Relaxed structures from a DFT study of these cases:
- Si vacancy in VSi2 (P6222)
- V vacancy in VSi2 (P6222)
- V on Si's site in VSi2 (P6222)
- interstitial Si in VSi2 (P6222)
- Si on V's site in VSi2 (P6222)
- interstitial V in VSi2 (P6222)

They can include metastable forms and reference structures, such as a clean host or a free molecule. Learned potentials proposed many of the starting structures, and made any amorphous part.

A periodic cell (Si109V53), relaxed in r2SCAN:
162
Lattice="0 0 12.6521 13.5893 0 0 -6.7947 11.7687 0" pbc="T T T"
Si 1.133 0.67 1.023
Si 10.109 3.314 1.049
Si 5.625 8.464 1.049
V 3.371 9.79 1.05
Si -3.382 11.136 1.049
Si 9.96 0.521 1.053
Si 5.618 0.641 1.055
Si 12.062 1.734 1.053
V 7.898 1.949 1.057
V 3.404 1.97 1.055
Si 1.19 3.303 1.053
Si 5.681 3.281 1.054
Si -1.119 4.57 1.083
Si 3.371 4.563 1.053
Si 7.877 4.564 1.058
V 1.143 5.887 1.051
V 5.661 5.885 1.053
V 10.205 5.859 1.053
Si -1.108 7.196 1.058
Si 3.416 7.203 1.053
Si 7.952 7.207 1.053
Si -3.423 8.486 1.053
Si 1.099 8.469 1.052
V -1.151 9.798 1.053
V 7.911 9.832 1.053
Si 5.658 11.022 1.057
Si 1.071 11.08 1.053
V 2.246 0.026 3.148
V 11.307 0.054 3.117
V 6.78 0.002 3.169
Si 4.527 1.287 3.165
Si 9.036 1.296 3.181
Si 0 1.37 3.174
Si 2.273 2.665 3.168
Si 6.787 2.653 3.168
Si 11.328 2.67 3.223
V 0.021 3.937 3.197
V 4.538 3.934 3.165
V 9.062 3.926 3.171
Si -2.254 5.215 3.17
Si 2.273 5.21 3.163
Si 6.794 5.208 3.17
Si 0.005 6.571 3.167
Si 4.532 6.577 3.163
Si 9.059 6.573 3.163
V -2.268 7.852 3.163
V 2.265 7.853 3.161
V 6.795 7.856 3.158
Si -4.535 9.134 3.16
Si -0.008 9.124 3.165
Si 4.527 9.131 3.158
Si -2.274 10.499 3.163
Si 2.249 10.5 3.159
Si 6.78 10.522 3.166
Si 3.42 0.643 5.269
Si 7.945 0.638 5.277
Si 12.481 0.646 5.264
V 1.144 1.97 5.283
V 5.662 1.964 5.275
V 10.188 1.965 5.282
Si -1.136 3.295 5.301
Si 3.383 3.291 5.274
Si 7.902 3.285 5.278
Si 1.174 4.573 5.278
Si 5.692 4.566 5.276
Si 10.221 4.561 5.279
V -1.13 5.888 5.279
V 3.405 5.893 5.272
V 7.933 5.885 5.272
Si -3.423 7.211 5.272
Si 1.111 7.215 5.273
Si 5.641 7.214 5.27
Si -1.108 8.486 5.272
Si 3.426 8.493 5.268
Si 7.951 8.49 5.268
V -3.402 9.812 5.269
V 1.135 9.81 5.269
V 5.665 9.816 5.265
Si -5.688 11.143 5.265
Si -1.164 11.132 5.273
Si 3.377 11.14 5.26
Si 1.113 0.641 7.372
Si 5.641 0.639 7.38
Si 10.162 0.637 7.379
V -1.129 1.964 7.379
V 3.405 1.965 7.38
V 7.932 1.962 7.385
Si 1.17 3.291 7.379
Si 5.698 3.287 7.382
Si 10.224 3.283 7.387
Si -1.154 4.567 7.386
Si 3.381 4.568 7.379
Si 7.909 4.564 7.383
V -3.392 5.887 7.384
V 1.139 5.891 7.379
V 5.67 5.889 7.379
Si -1.103 7.212 7.382
Si 3.43 7.215 7.377
Si 7.958 7.21 7.379
Si -3.418 8.488 7.379
Si 1.109 8.489 7.379
Si 5.641 8.491 7.375
V -5.658 9.811 7.375
V -1.13 9.809 7.379
V 3.4 9.813 7.374
Si -3.365 11.132 7.376
Si 1.161 11.132 7.379
Si 5.69 11.137 7.372
V 2.27 0.002 9.479
V 6.798 0.002 9.49
Si 0.021 1.293 9.457
Si 4.538 1.279 9.485
Si 9.071 1.279 9.499
Si 6.803 2.645 9.491
Si 11.329 2.642 9.494
Si 2.282 2.654 9.48
V 0.013 3.929 9.475
V 4.54 3.927 9.487
V 9.068 3.923 9.493
Si -2.253 5.195 9.493
Si 2.276 5.209 9.484
Si 6.803 5.203 9.489
Si 0.002 6.564 9.49
Si 4.535 6.571 9.483
Si 9.063 6.565 9.491
V -2.263 7.84 9.49
V 2.266 7.845 9.484
V 6.798 7.851 9.486
Si -4.527 9.123 9.486
Si -0.002 9.119 9.486
Si 4.531 9.124 9.48
Si -2.265 10.49 9.487
Si 2.26 10.486 9.482
Si 6.795 10.496 9.479
V 4.531 11.765 9.477
Si 12.506 0.63 11.535
Si 3.428 0.643 11.591
Si 7.953 0.623 11.6
V 10.229 1.921 11.642
V 1.155 1.974 11.562
V 5.668 1.96 11.597
Si -1.079 3.239 11.584
Si 3.383 3.288 11.595
Si 7.906 3.279 11.6
Si 10.237 4.535 11.592
Si 1.179 4.56 11.591
Si 5.697 4.561 11.596
V -1.119 5.856 11.61
V 3.411 5.887 11.594
V 7.935 5.881 11.6
Si -3.417 7.199 11.598
Si 1.112 7.201 11.593
Si 5.641 7.204 11.588
Si -1.105 8.474 11.596
Si 3.425 8.475 11.59
Si 7.957 8.483 11.596
V -3.394 9.803 11.596
V 1.126 9.795 11.59
V 5.666 9.809 11.587
Si -5.671 11.133 11.588
Si -1.163 11.125 11.594
Si 3.375 11.102 11.577

A periodic cell (Si107V55), relaxed in r2SCAN:
162
Lattice="0 0 12.6521 13.5893 0 0 -6.7947 11.7687 0" pbc="T T T"
Si 5.642 0.638 1.047
V 3.418 1.964 0.999
V 12.439 1.96 1.043
Si 1.155 3.277 1.047
Si 5.692 3.281 1.048
Si -1.16 4.56 1.041
Si -3.363 11.13 1.037
Si 10.165 0.638 1.054
Si 1.131 0.688 1.059
V 7.931 1.963 1.054
Si 10.215 3.285 1.054
Si 3.365 4.54 1.069
Si 7.9 4.563 1.054
V -3.398 5.886 1.054
V 1.138 5.892 1.053
V 5.661 5.884 1.055
Si -1.105 7.206 1.054
Si 3.427 7.206 1.056
Si 7.952 7.209 1.054
Si -3.423 8.488 1.052
Si 1.109 8.488 1.053
Si 5.638 8.487 1.056
V -5.664 9.813 1.053
V -1.13 9.807 1.054
V 3.398 9.809 1.056
Si 1.16 11.131 1.054
Si 5.695 11.136 1.055
V -0.009 3.911 3.144
V 6.79 0.003 3.163
V 11.328 0.003 3.162
Si 0.001 1.299 3.175
Si 4.528 1.299 3.15
Si 9.059 1.278 3.163
V 2.265 2.486 3.162
Si 6.796 2.643 3.162
Si 11.322 2.643 3.163
V 4.538 3.911 3.181
V 9.059 3.926 3.162
Si -2.261 5.197 3.159
Si 2.265 5.151 3.162
Si 6.791 5.197 3.166
Si 0.005 6.565 3.161
Si 4.524 6.564 3.163
Si 9.059 6.569 3.162
V -2.265 7.848 3.159
V 2.265 7.836 3.162
V 6.794 7.848 3.165
Si -4.53 9.125 3.162
Si 0.001 9.122 3.162
Si 4.528 9.122 3.162
Si -2.26 10.497 3.159
Si 2.265 10.492 3.162
Si 6.789 10.497 3.165
V -4.53 11.755 3.162
Si 7.954 0.638 5.271
Si 12.477 0.638 5.278
Si 3.398 0.687 5.266
V 1.112 1.963 5.326
V 5.68 1.959 5.282
V 10.188 1.963 5.271
Si -1.163 3.281 5.277
Si 3.374 3.277 5.278
Si 7.903 3.285 5.271
Si 1.165 4.539 5.256
Si 5.689 4.559 5.283
Si 10.219 4.563 5.271
V -1.132 5.883 5.269
V 3.392 5.891 5.272
V 7.928 5.886 5.27
Si -3.422 7.208 5.27
Si 1.103 7.206 5.269
Si 5.635 7.205 5.271
Si -1.108 8.486 5.269
Si 3.42 8.487 5.272
Si 7.953 8.488 5.272
V -3.396 9.813 5.271
V 1.131 9.809 5.269
V 5.659 9.807 5.271
Si -5.697 11.129 5.287
Si -1.166 11.136 5.269
Si 3.37 11.13 5.27
Si 1.107 0.634 7.401
Si 5.636 0.638 7.381
Si 10.166 0.639 7.38
V -1.132 1.961 7.387
V 3.398 1.962 7.396
V 7.927 1.961 7.379
Si 1.162 3.297 7.397
Si 5.69 3.283 7.386
Si 10.22 3.284 7.379
Si -1.159 4.564 7.379
Si 3.369 4.56 7.376
Si 7.902 4.563 7.38
V -3.398 5.885 7.379
V 1.133 5.887 7.377
V 5.661 5.884 7.382
Si -1.107 7.207 7.378
Si 3.422 7.209 7.382
Si 7.953 7.207 7.38
Si -3.424 8.488 7.379
Si 1.105 8.485 7.377
Si 5.637 8.485 7.381
V -5.662 9.806 7.384
V -1.134 9.807 7.377
V 3.399 9.808 7.381
Si -3.372 11.136 7.374
Si 1.159 11.128 7.379
Si 5.688 11.128 7.387
V 2.265 -0.001 9.488
Si -0.002 1.28 9.491
Si 4.532 1.28 9.486
Si 9.06 1.278 9.489
Si 6.798 2.646 9.489
Si 11.322 2.646 9.488
Si 2.265 2.651 9.488
V -0.001 3.929 9.49
V 4.532 3.929 9.487
V 9.06 3.924 9.488
Si -2.266 5.201 9.487
Si 2.265 5.208 9.488
Si 6.796 5.201 9.489
Si 0 6.569 9.486
Si 4.53 6.569 9.491
Si 9.06 6.569 9.488
V -2.264 7.846 9.487
V 2.265 7.848 9.488
V 6.795 7.846 9.49
Si -4.529 9.123 9.488
Si 0 9.124 9.487
Si 4.531 9.124 9.49
Si -2.267 10.492 9.482
Si 2.265 10.492 9.489
Si 6.797 10.492 9.494
V 0.003 11.767 9.485
V 4.528 11.767 9.492
Si 3.423 0.635 11.576
Si 7.953 0.639 11.597
Si 12.484 0.639 11.596
V 1.132 1.963 11.58
V 5.662 1.962 11.59
V 10.193 1.962 11.598
Si -1.16 3.284 11.591
Si 3.369 3.297 11.58
Si 7.9 3.285 11.598
Si 1.161 4.561 11.601
Si 5.689 4.565 11.598
Si 10.217 4.563 11.597
V -1.131 5.884 11.595
V 3.397 5.888 11.6
V 7.928 5.886 11.597
Si -3.423 7.207 11.597
Si 1.108 7.209 11.595
Si 5.637 7.207 11.599
Si -1.107 8.485 11.595
Si 3.425 8.485 11.599
Si 7.954 8.488 11.598
V -3.398 9.806 11.593
V 1.131 9.809 11.595
V 5.664 9.808 11.6
Si -5.688 11.137 11.603
Si -1.158 11.128 11.59
Si 3.371 11.129 11.598
